Relaxed surfaces of Hf2Al4C5 (R-3m)

Miller indices refer to the conventional cell with roughly a = 3.3 Å, c = 40.8 Å. A slab's termination, or an adsorbate's site, needn't be the most stable one. Unless it was free, the lattice is the bulk crystal's, which may come from another functional.

A (0001) slab (4 Al, 5 C and 2 Hf atoms), relaxed in RPBE:
11
Lattice="3.3521 0 0 -1.6761 2.903 0 0 0 26.8717" pbc="T T F"
Al 0 0 7.597
C 0 1.935 7.796
Al 0 1.935 9.784
C 0 0 10.704
Hf 1.676 0.968 12.094
C 0 1.935 13.436
Hf 0 0 14.777
C 1.676 0.968 16.168
Al 0 1.935 17.087
C 0 1.935 19.075
Al 1.676 0.968 19.275

A (0001) slab with H added as an adsorbate (12 Al, 15 C, 1 H and 6 Hf atoms), relaxed in RPBE with the first 21 atoms held:
34
Lattice="0 5.806 0 -5.0282 2.903 0 0 0 26.8717" pbc="T T F"
Al 0 0 6.347
Al -1.676 2.903 6.347
Al -3.352 5.806 6.347
C -3.352 1.935 6.546
C 0 1.935 6.546
C -1.676 4.838 6.546
Al -3.352 1.935 8.534
Al 0 1.935 8.534
Al -1.676 4.838 8.534
C 0 0 9.454
C -1.676 2.903 9.454
C -3.352 5.806 9.454
Hf -1.676 0.968 10.844
Hf -3.352 3.871 10.844
Hf 0 3.871 10.844
C -3.352 1.935 12.186
C 0 1.935 12.186
C -1.676 4.838 12.186
Hf 0 0 13.527
Hf -1.676 2.903 13.527
Hf -3.352 5.806 13.527
C -3.335 3.881 15.007
C -0.016 3.879 15.007
C -1.677 6.755 15.007
Al -3.354 1.937 15.799
Al -5.027 4.836 15.799
Al -1.675 4.839 15.81
C -0.005 1.931 17.802
C -3.358 7.739 17.802
Al -1.682 1.039 17.882
Al -3.418 3.833 17.897
C -1.682 4.835 17.879
Al -4.97 6.733 17.882
H -1.643 4.857 18.995

A (0001) slab with OH added as an adsorbate (12 Al, 15 C, 1 H, 6 Hf and 1 O atoms), relaxed in RPBE with the first 21 atoms held:
35
Lattice="0 5.806 0 -5.0282 2.903 0 0 0 26.8717" pbc="T T F"
Al 0 0 6.347
Al -1.676 2.903 6.347
Al -3.352 5.806 6.347
C -3.352 1.935 6.546
C 0 1.935 6.546
C -1.676 4.838 6.546
Al -3.352 1.935 8.534
Al 0 1.935 8.534
Al -1.676 4.838 8.534
C 0 0 9.454
C -1.676 2.903 9.454
C -3.352 5.806 9.454
Hf -1.676 0.968 10.844
Hf -3.352 3.871 10.844
Hf 0 3.871 10.844
C -3.352 1.935 12.186
C 0 1.935 12.186
C -1.676 4.838 12.186
Hf 0 0 13.527
Hf -1.676 2.903 13.527
Hf -3.352 5.806 13.527
C -1.675 0.967 14.9
C -3.352 3.871 14.879
C -0.002 3.87 14.9
Al -3.352 1.965 15.837
Al -4.997 4.822 15.847
Al -1.707 4.822 15.847
C -3.352 1.957 17.799
C -4.999 4.828 17.821
C -1.705 4.828 17.821
Al -1.674 0.972 18.073
Al -0.002 3.875 18.073
Al -3.352 3.847 18.552
O -3.352 3.635 20.304
H -3.352 4.373 20.926

A (0001) slab (12 Al, 15 C and 6 Hf atoms), relaxed in RPBE with the first 21 atoms held:
33
Lattice="0 5.806 0 -5.0282 2.903 0 0 0 26.8717" pbc="T T F"
Al 0 0 6.347
Al -1.676 2.903 6.347
Al -3.352 5.806 6.347
C -3.352 1.935 6.546
C 0 1.935 6.546
C -1.676 4.838 6.546
Al -3.352 1.935 8.534
Al 0 1.935 8.534
Al -1.676 4.838 8.534
C 0 0 9.454
C -1.676 2.903 9.454
C -3.352 5.806 9.454
Hf -1.676 0.968 10.844
Hf -3.352 3.871 10.844
Hf 0 3.871 10.844
C -3.352 1.935 12.186
C 0 1.935 12.186
C -1.676 4.838 12.186
Hf 0 0 13.527
Hf -1.676 2.903 13.527
Hf -3.352 5.806 13.527
C -1.676 0.968 14.917
C -3.352 3.871 14.917
C 0 3.871 14.917
Al -3.352 1.935 15.837
Al 0 1.935 15.837
Al -1.676 4.838 15.837
C -3.352 1.935 17.824
C 0 1.935 17.824
C -1.676 4.838 17.824
Al -1.676 0.968 18.024
Al -3.352 3.871 18.023
Al 0 3.871 18.024
